Relaxed crystal structures

KAg3Te2 (P-1), no spin, relaxed in r2SCAN+rVV10:
{"group": "P-1", "cell": {"a": 8.891, "b": 4.533, "c": 9.067, "alpha": 91.45, "beta": 112.78, "gamma": 103.51}, "sites": [["K", "2i", 0.2671, 0.1256, 0.0484], ["Ag", "2i", 0.1237, 0.0792, 0.4141], ["Ag", "2i", 0.6154, 0.3041, 0.5403], ["Ag", "2i", 0.8259, 0.3857, 0.3706], ["Te", "2i", 0.4119, 0.2185, 0.7137], ["Te", "2i", 0.9614, 0.4703, 0.7843]]}
